Relaxed surfaces of RuLi3Ni2Mg2O8 (Cmm2)

Miller indices refer to the conventional cell with roughly a = 5.9 Å, b = 8.3 Å, c = 5.9 Å. A slab's termination, or an adsorbate's site, needn't be the most stable one. Unless it was free, the lattice is the bulk crystal's, which may come from another functional.

A (101) slab (30 Li, 20 Mg, 20 Ni, 80 O and 10 Ru atoms), relaxed in r2SCAN with the first 32 atoms held:
160
Lattice="8.3258 0 0 -0.0731 16.5734 0 0 0 22.8551" pbc="T T F"
O 4.175 0.051 11.433
Li 0.066 2.071 11.404
Ru 4.165 2.091 11.384
O 4.144 4.045 11.405
Li 2.065 4.145 11.375
Li 6.228 4.172 11.403
Mg -0.022 6.191 11.428
O 6.197 6.236 11.383
O 2.09 6.252 11.367
O -0.025 8.257 11.353
Ni 2.066 8.259 11.437
O 4.138 8.337 11.433
Ni 6.229 8.254 11.431
Li 0.03 10.358 11.404
Ru 4.129 10.378 11.384
O 4.108 12.332 11.405
Li 2.029 12.431 11.375
Li 6.192 12.458 11.403
Mg -0.058 14.477 11.428
O 2.054 14.538 11.367
O 6.16 14.522 11.383
O -0.061 16.544 11.353
Ni 2.029 16.546 11.437
Ni 6.192 16.541 11.431
O 2.184 2.02 11.455
O 6.085 2.006 11.469
O -0.019 4.143 11.502
Mg 4.144 6.16 11.459
O 2.148 10.307 11.455
O 6.049 10.293 11.469
O -0.055 12.43 11.502
Mg 4.108 14.447 11.459
O 2.098 2.089 7.154
O 6.17 2.093 7.164
Mg 8.296 2.082 7.211
O 2.15 6.128 7.234
O 4.101 8.143 7.224
O 2.062 10.376 7.154
O 6.133 10.38 7.164
Mg 8.259 10.369 7.211
O 2.113 14.415 7.234
O 4.065 16.43 7.224
Li 2.036 0.085 7.297
Li 6.245 0.084 7.323
Mg 4.133 1.995 7.273
Ni 1.998 4.055 7.316
Ni 6.259 4.06 7.327
O 8.288 4.082 7.307
O 4.12 4.233 7.272
Li 0.039 6.098 7.28
O 6.032 6.135 7.343
Ru 4.1 6.262 7.348
Li 1.999 8.372 7.297
Li 6.208 8.371 7.323
Mg 4.096 10.281 7.273
Ni 1.962 12.341 7.316
Ni 6.222 12.347 7.327
O 8.251 12.369 7.307
O 4.083 12.52 7.272
Li 0.003 14.385 7.28
O 5.995 14.422 7.343
Ru 4.064 14.549 7.348
O 8.301 0.01 7.397
O 8.265 8.297 7.397
Ru 0.004 0.028 9.293
O 8.295 1.959 9.328
Li 2.061 2.089 9.286
Li 6.226 2.07 9.265
Mg 4.131 4.083 9.345
O 2.052 4.166 9.322
O 6.223 4.206 9.331
Ni 2.047 6.171 9.344
O 4.132 6.191 9.28
Ru -0.033 8.315 9.293
O 8.258 10.246 9.328
Li 2.025 10.376 9.286
Li 6.189 10.356 9.265
Mg 4.094 12.37 9.345
O 2.016 12.452 9.322
O 6.187 12.493 9.331
Ni 2.01 14.457 9.344
O 4.096 14.478 9.28
Li 4.208 0.044 9.37
O 4.151 2.054 9.421
Mg 8.306 4.071 9.362
Ni 6.255 6.175 9.356
O -0.017 6.259 9.366
O 1.898 8.219 9.372
O 6.304 8.199 9.38
Li 4.172 8.331 9.37
O 4.114 10.341 9.421
Mg 8.269 12.358 9.362
O -0.054 14.546 9.366
Ni 6.219 14.462 9.356
O 1.862 16.506 9.372
O 6.268 16.485 9.38
Li 6.263 6.231 13.349
Li 2.026 6.254 13.339
Li 1.989 14.541 13.339
Li 6.226 14.518 13.349
O 6.275 0.029 13.424
O 4.172 2.05 13.409
O 6.238 8.315 13.424
O 4.136 10.337 13.409
O 2.085 0.004 13.454
Ni 2.092 2.037 13.521
O 0.018 2.148 13.511
Ni 6.277 2.05 13.523
Li 4.206 4.117 13.49
O 6.344 4.129 13.543
Ru -0.002 4.166 13.492
O -0.019 6.119 13.49
O 2.048 8.291 13.454
Mg 4.138 8.277 13.512
Ni 2.056 10.324 13.521
Ni 6.24 10.337 13.523
O -0.019 10.435 13.511
Li 4.17 12.403 13.49
O 6.307 12.416 13.543
Ru -0.038 12.453 13.492
O -0.056 14.406 13.49
Mg 4.101 16.564 13.512
O 1.93 4.119 13.575
O 4.142 6.219 13.569
Mg -0.016 8.238 13.574
O 1.893 12.406 13.575
O 4.106 14.506 13.569
Mg -0.053 16.525 13.574
Li 1.998 0.064 15.522
Li 6.354 0.085 15.533
Mg 4.182 2.023 15.548
O -0.004 4.128 15.476
O 4.168 4.097 15.521
Ru 4.159 6.222 15.472
O 4.152 8.223 15.513
Li 1.962 8.351 15.522
Li 6.318 8.372 15.533
Mg 4.146 10.31 15.548
O -0.04 12.415 15.476
O 4.132 12.384 15.521
Ru 4.122 14.508 15.472
O 4.116 16.51 15.513
Mg 0.007 1.964 15.621
O 2.108 2.142 15.573
O 6.242 2.132 15.587
Ni 2.154 4.092 15.577
Ni 6.205 4.102 15.565
Li 8.281 6.379 15.632
O -0.025 8.277 15.562
Mg -0.029 10.25 15.621
O 2.071 10.429 15.573
O 6.205 10.419 15.587
Ni 2.117 12.379 15.577
Ni 6.168 12.389 15.565
Li 8.245 14.666 15.632
O -0.061 16.564 15.562
O 5.898 6.032 15.939
O 5.862 14.318 15.939
O 2.439 6.027 16.009
O 2.403 14.313 16.009

A (100) slab (24 Li, 16 Mg, 16 Ni, 64 O and 8 Ru atoms), relaxed in r2SCAN:
128
Lattice="8.3258 0 0 -0.0731 11.7051 0 0 0 26.1457" pbc="T T F"
Li 5.876 4.284 7.172
Li 5.839 10.136 7.172
O 4.085 1.115 7.336
O 3.991 4.194 7.341
O 4.048 6.968 7.336
O 3.954 10.047 7.341
Ni 5.897 1.42 7.376
O 6.947 2.827 7.446
Ni 5.86 7.273 7.376
O 6.911 8.68 7.446
Mg 3.589 2.644 8.492
Mg 3.552 8.496 8.492
Ru 3.842 5.511 8.609
O 5.956 5.699 8.561
Ru 3.805 11.363 8.609
O 5.92 11.552 8.562
Mg 8.235 2.682 8.817
Mg 8.199 8.535 8.817
O 1.767 2.498 8.914
Li 8.113 5.527 8.924
O 1.955 5.64 8.853
O 1.73 8.35 8.914
Li 8.076 11.38 8.924
O 1.919 11.493 8.853
O 3.992 4.094 10.017
O 3.955 9.947 10.017
O 3.976 1.17 10.061
O 8.019 1.156 10.142
O 3.94 7.022 10.061
O 7.982 7.009 10.142
Ni 5.977 1.092 10.166
Ni 1.856 1.153 10.174
Li 1.852 4.052 10.173
O 8.01 4.093 10.179
Ni 5.94 6.944 10.166
Ni 1.82 7.005 10.174
Li 1.816 9.905 10.173
O 7.974 9.946 10.178
Li 5.967 4.141 10.326
Li 5.931 9.993 10.326
O 1.843 2.483 11.544
O 5.973 2.537 11.547
Mg 3.931 2.664 11.549
O 1.706 5.629 11.539
O 1.806 8.335 11.544
O 5.936 8.389 11.548
Mg 3.895 8.517 11.55
O 1.67 11.482 11.539
Mg 8.049 2.637 11.632
Li 3.861 5.509 11.62
Ru 8.057 5.511 11.634
O 6.123 5.594 11.634
Mg 8.012 8.489 11.632
Li 3.825 11.362 11.62
O 6.087 11.447 11.634
Ru 8.02 11.364 11.634
O 3.909 1.149 13.072
O 8.072 1.149 13.074
Ni 1.817 1.173 13.08
Ni 5.98 1.173 13.066
Li 1.824 4.043 13.086
Li 5.986 4.043 13.059
O 3.928 4.091 13.093
O 8.091 4.091 13.053
Ni 1.781 7.026 13.08
O 3.873 7.001 13.072
Ni 5.944 7.026 13.066
O 8.036 7.001 13.074
Li 1.787 9.895 13.086
O 3.891 9.943 13.093
Li 5.95 9.895 13.06
O 8.054 9.943 13.053
Mg 3.886 2.637 14.514
Ru 3.894 5.511 14.512
Li 8.024 5.51 14.525
O 1.96 5.594 14.512
Mg 3.85 8.489 14.514
O 1.924 11.447 14.512
Ru 3.857 11.364 14.512
Li 7.987 11.362 14.525
O 1.81 2.537 14.598
O 6.006 2.483 14.602
Mg 8.094 2.664 14.596
O 5.869 5.629 14.606
O 5.969 8.335 14.602
O 1.773 8.389 14.598
Mg 8.058 8.517 14.596
O 5.833 11.482 14.606
Li 1.804 4.14 15.82
Li 1.768 9.993 15.82
Ni 1.814 1.092 15.979
O 3.856 1.156 16.003
Ni 6.019 1.153 15.971
O 3.847 4.093 15.967
Li 6.015 4.052 15.973
Ni 1.777 6.944 15.979
O 3.82 7.009 16.003
Ni 5.982 7.005 15.971
O 3.811 9.946 15.967
Li 5.979 9.905 15.973
O 8.139 1.17 16.084
O 8.155 4.094 16.128
O 8.103 7.022 16.084
O 8.118 9.947 16.128
O 5.93 2.498 17.232
Li 3.95 5.527 17.222
O 5.893 8.35 17.232
Li 3.913 11.38 17.222
Mg 4.073 2.682 17.329
O 6.118 5.64 17.292
Mg 4.036 8.535 17.329
O 6.082 11.493 17.292
Ru 8.005 5.511 17.537
Ru 7.968 11.363 17.537
O 1.793 5.699 17.584
O 1.757 11.552 17.584
Mg 7.752 2.644 17.654
Mg 7.715 8.496 17.654
O 2.784 2.827 18.7
O 2.748 8.68 18.7
O 8.248 1.115 18.809
Ni 1.734 1.42 18.77
O 8.154 4.194 18.805
O 8.211 6.968 18.809
Ni 1.698 7.273 18.77
O 8.117 10.047 18.805
Li 1.713 4.284 18.974
Li 1.676 10.136 18.974

A (101) slab (30 Li, 20 Mg, 20 Ni, 80 O and 10 Ru atoms, net moment 2.3 μB), relaxed in r2SCAN with the first 64 atoms held:
160
Lattice="8.3258 0 0 -0.0731 16.5734 0 0 0 24.7784" pbc="T T F"
Ru 0.039 0.034 11.236
Li 6.265 2.088 11.227
O 2.07 4.179 11.235
O 6.29 4.195 11.219
O 4.175 6.201 11.205
Ru 0.002 8.321 11.236
Li 6.228 10.374 11.227
O 2.034 12.466 11.235
O 6.253 12.482 11.219
O 4.138 14.487 11.205
Li 4.266 0.015 11.256
O 0.018 1.989 11.256
Li 2.102 2.115 11.254
Mg 0.018 4.103 11.31
Mg 4.178 4.134 11.28
Ni 2.102 6.197 11.283
Ni 6.265 6.203 11.288
O 0.012 6.28 11.285
O 1.922 8.236 11.321
Li 4.229 8.301 11.256
O 6.347 8.25 11.307
O -0.019 10.275 11.256
Li 2.065 10.402 11.254
Mg -0.018 12.39 11.31
Mg 4.141 12.421 11.28
Ni 2.066 14.484 11.283
Ni 6.229 14.489 11.288
O -0.025 14.567 11.285
O 1.886 16.523 11.321
O 6.311 16.537 11.307
O 4.181 2.086 11.353
O 4.144 10.373 11.353
Li 0.103 2.091 13.327
Ru 4.202 2.111 13.307
O 4.181 4.065 13.328
Li 2.102 4.164 13.299
Li 6.265 4.192 13.326
O 2.127 6.271 13.29
O 6.233 6.256 13.306
O 0.012 8.277 13.277
Li 0.066 10.378 13.327
Ru 4.165 10.398 13.307
O 4.144 12.352 13.328
Li 2.065 12.451 13.299
Li 6.228 12.478 13.326
O 6.197 14.542 13.306
O 2.09 14.558 13.29
O -0.025 16.564 13.277
O 4.211 0.07 13.356
O 2.221 2.04 13.378
O 6.122 2.026 13.393
O 0.018 4.163 13.425
Mg 0.015 6.211 13.351
Mg 4.181 6.18 13.382
Ni 2.102 8.279 13.36
Ni 6.265 8.274 13.355
O 4.175 8.357 13.356
O 2.184 10.327 13.378
O 6.085 10.313 13.393
O -0.019 12.449 13.425
Mg -0.022 14.497 13.351
Mg 4.144 14.467 13.382
Ni 2.066 16.566 13.36
Ni 6.229 16.561 13.355
O 4.054 14.522 7.259
Ru 4.122 14.562 8.975
O 2.141 2.123 9.092
O 6.212 2.12 9.087
O 6.204 10.429 9.082
O 2.078 10.508 9.113
Mg 4.176 1.979 9.186
Mg 0.009 2.101 9.154
O 0.006 4.109 9.229
Ni 2.035 4.076 9.24
Ni 6.306 4.077 9.234
O 4.157 4.279 9.194
Li 0.068 6.105 9.205
O 2.192 6.166 9.167
O 4.122 8.194 9.164
Li 6.261 8.397 9.243
Mg 4.153 10.322 9.209
Mg -0.031 10.396 9.163
O 0.094 12.404 9.232
Ni 2.051 12.37 9.247
O 4.001 12.413 9.203
Ni 6.257 12.366 9.24
O 5.996 14.349 9.239
Li 0.056 14.436 9.221
O 4.093 16.472 9.203
O 0.027 0.013 9.344
Li 6.25 0.132 9.257
Li 2.116 0.167 9.257
O 6.068 6.173 9.257
Ru 4.143 6.287 9.262
O -0.001 8.329 9.331
Li 2.033 8.299 9.251
O 2.184 14.307 9.291
Mg 0.053 0.005 15.255
Li 2.051 6.289 15.258
Li 6.314 6.269 15.268
O 4.176 10.365 15.347
O 2.059 0.046 15.449
O 6.365 0.057 15.428
O 4.207 2.061 15.365
Li 4.24 4.14 15.424
Ru 0.039 4.222 15.418
O 0.017 6.18 15.4
O 2.09 8.315 15.383
Mg 4.178 8.302 15.437
O 6.273 8.335 15.357
Ni 2.101 10.342 15.441
O 0.016 10.45 15.421
Ni 6.273 10.355 15.445
O 6.344 12.42 15.436
Ru -0.003 12.453 15.384
Li 4.221 12.459 15.389
O -0.011 14.453 15.44
Li 2.068 14.544 15.363
Li 6.231 14.524 15.371
Mg 4.138 16.566 15.425
O 0.049 2.087 15.515
Ni 2.118 2.075 15.465
Ni 6.32 2.077 15.462
O 1.968 4.138 15.542
O 6.39 4.141 15.511
O 4.179 6.237 15.507
Mg 0.021 8.256 15.504
O 1.925 12.395 15.461
O 4.134 14.529 15.495
Li 2.35 0.007 17.38
Li 6.078 0.001 17.383
Ru 4.198 6.249 17.41
O 4.195 8.24 17.441
O 0.01 12.384 17.39
Ni 6.226 12.461 17.445
Li 0.19 14.249 17.417
Ru 4.144 14.518 17.446
O 4.211 0.003 17.453
Mg 4.219 2.061 17.48
Mg 0.045 2.351 17.529
Ni 2.19 4.137 17.535
O 4.206 4.087 17.479
Ni 6.245 4.145 17.527
O 0.027 4.312 17.491
O 0.013 8.318 17.495
Li 1.998 8.392 17.452
Li 6.357 8.418 17.457
Mg 0.01 10.283 17.544
Mg 4.19 10.355 17.47
O 2.131 10.472 17.494
O 6.233 10.472 17.515
Ni 2.151 12.439 17.451
O 4.17 12.465 17.497
O 2.055 2.106 17.579
O 6.368 2.092 17.582
Li -0.015 6.405 17.556
O 2.191 14.461 17.629
O 6.046 14.47 17.646
O 5.922 6.057 17.907
O 2.502 6.061 17.996

A (010) slab (18 Li, 12 Mg, 12 Ni, 48 O and 6 Ru atoms, net moment 2.2 μB), relaxed in r2SCAN with the first 46 atoms held:
96
Lattice="5.8666 0 0 0 11.7054 0 0 0 26.9084" pbc="T T F"
O 2.933 2.969 11.241
O 2.933 8.822 11.241
Ni 1.47 1.578 11.282
Ni 4.396 1.578 11.282
O 0 2.947 11.298
Li 1.486 4.44 11.264
Li 4.381 4.44 11.264
Ni 1.47 7.43 11.282
Ni 4.396 7.43 11.282
O 0 8.799 11.298
Li 1.486 10.293 11.264
Li 4.381 10.293 11.264
O 2.933 0.145 11.373
O 2.933 5.998 11.373
Mg 2.933 3.046 13.348
O 1.535 4.544 13.342
O 4.331 4.544 13.342
Mg 2.933 8.898 13.348
O 1.535 10.397 13.342
O 4.331 10.397 13.342
Li 0 0.086 13.418
Ru 2.933 0.057 13.354
O 1.523 1.533 13.355
O 4.343 1.533 13.355
Mg 0 3.089 13.351
Li 0 5.938 13.418
Ru 2.933 5.91 13.354
O 1.523 7.386 13.355
O 4.343 7.386 13.355
Mg 0 8.942 13.351
O 2.933 0.189 15.274
O 2.933 6.042 15.274
Ni 1.463 1.604 15.445
Ni 4.404 1.604 15.445
O 0 2.995 15.404
Li 1.447 4.466 15.426
Li 4.419 4.466 15.426
Ni 1.463 7.456 15.445
Ni 4.404 7.456 15.445
O 0 8.848 15.404
Li 1.447 10.319 15.426
Li 4.419 10.319 15.426
O 0 0.171 15.536
O 2.933 2.973 15.461
O 0 6.024 15.536
O 2.933 8.825 15.461
O 0 0.398 7.365
Ru 0 0.015 9
O 1.375 4.499 9.082
O 4.491 4.499 9.082
O 1.391 10.284 9.131
O 4.476 10.284 9.131
O 1.459 1.567 9.217
O 4.407 1.567 9.217
Mg 2.933 2.968 9.244
Ru 0 5.876 9.2
O 1.389 7.341 9.155
O 4.478 7.341 9.155
Li 2.933 0.128 9.267
Mg 0 2.945 9.282
Li 2.933 5.931 9.27
Mg 0 8.856 9.287
Mg 2.933 8.945 9.26
O 0 0.211 10.957
O 0 5.992 11.071
Li 2.933 5.937 17.267
Ru 0 0.095 17.526
O 1.411 1.561 17.513
O 4.456 1.561 17.513
Mg 0 3.079 17.473
Mg 2.933 3.121 17.496
Ru 0 5.953 17.519
O 1.449 7.429 17.536
O 4.417 7.429 17.536
Mg 0 8.956 17.47
Mg 2.933 8.997 17.492
O 1.408 10.433 17.511
O 4.458 10.433 17.511
O 1.424 4.564 17.553
O 4.442 4.564 17.553
Li 2.933 0.123 17.65
O 0 0.257 19.464
O 2.933 3.014 19.543
O 0 6.133 19.486
Ni 1.398 7.646 19.542
Ni 4.468 7.646 19.542
Ni 1.512 1.608 19.579
Ni 4.354 1.608 19.579
O 0 2.877 19.571
Li 1.346 4.225 19.577
Li 4.521 4.225 19.577
O 2.933 8.788 19.56
O 0 8.943 19.572
Li 1.539 10.431 19.633
Li 4.328 10.431 19.633
O 2.933 0.314 19.678

A (201) slab (12 Li, 8 Mg, 8 Ni, 32 O and 4 Ru atoms, net moment 0.5 μB), relaxed in r2SCAN with the first 26 atoms held:
64
Lattice="7.7385 0 0 3.2989 7.0434 0 0 0 24.8751" pbc="T T F"
O 5.585 1.05 10.457
Mg 4.394 2.795 10.496
O 3.318 4.608 10.467
Mg 9.882 6.294 10.515
O 6.071 3.856 11.079
O 0.595 0.361 11.18
Ni 7.165 2.074 11.158
Ni 4.942 5.594 11.151
Ru 2.241 1.41 11.779
O 8.847 3.038 11.824
Li 7.772 4.864 11.792
O 6.473 6.771 11.833
O 3.792 2.412 12.417
Li 2.771 4.226 12.42
Li 5.005 0.714 12.455
O 9.363 5.967 12.54
O 6.65 1.788 13.089
Mg 5.475 3.473 13.137
O 4.478 5.272 13.079
Mg 11.025 7.018 13.118
O 1.664 1.035 13.701
Ni 8.274 2.773 13.774
O 7.226 4.584 13.802
Ni 6.057 6.297 13.781
Li 3.365 2.043 14.414
Ru 8.871 5.632 14.401
O 7.194 4.649 7.365
Li 6.376 6.31 7.44
O 4.403 0.5 7.739
O 2.43 3.925 7.802
Mg 8.943 5.539 7.823
Mg 3.431 2.233 7.949
Ni 6.037 1.296 8.539
O 10.465 6.632 8.528
O 5.005 3.234 8.582
Ni 3.818 4.942 8.571
Ru 6.699 4.204 9.088
O 5.495 5.863 9.126
O 7.569 2.492 9.188
Li 0.945 0.632 9.259
Li 3.892 0.013 9.799
Li 1.664 3.51 9.759
O 8.212 5.213 9.777
O 2.724 1.742 9.896
O 4.426 0.219 14.438
O 2.09 3.961 14.456
Li 6.161 1.412 15.042
Li 3.867 4.958 15.041
O 10.454 6.673 15.094
O 4.967 3.123 15.181
Mg 1.14 0.738 15.651
O 7.853 2.466 15.718
Mg 6.692 4.144 15.882
O 5.486 6.025 15.881
O 8.302 5.269 16.299
Ni 7.139 7.014 16.338
O 2.754 1.731 16.423
Ni 1.677 3.479 16.367
Li 9.641 6.421 16.906
Ru 4.446 2.734 16.969
O 5.256 1.02 17.119
O 3.26 4.303 17.138
Li 4.811 5.28 17.499
O 5.812 3.722 17.689
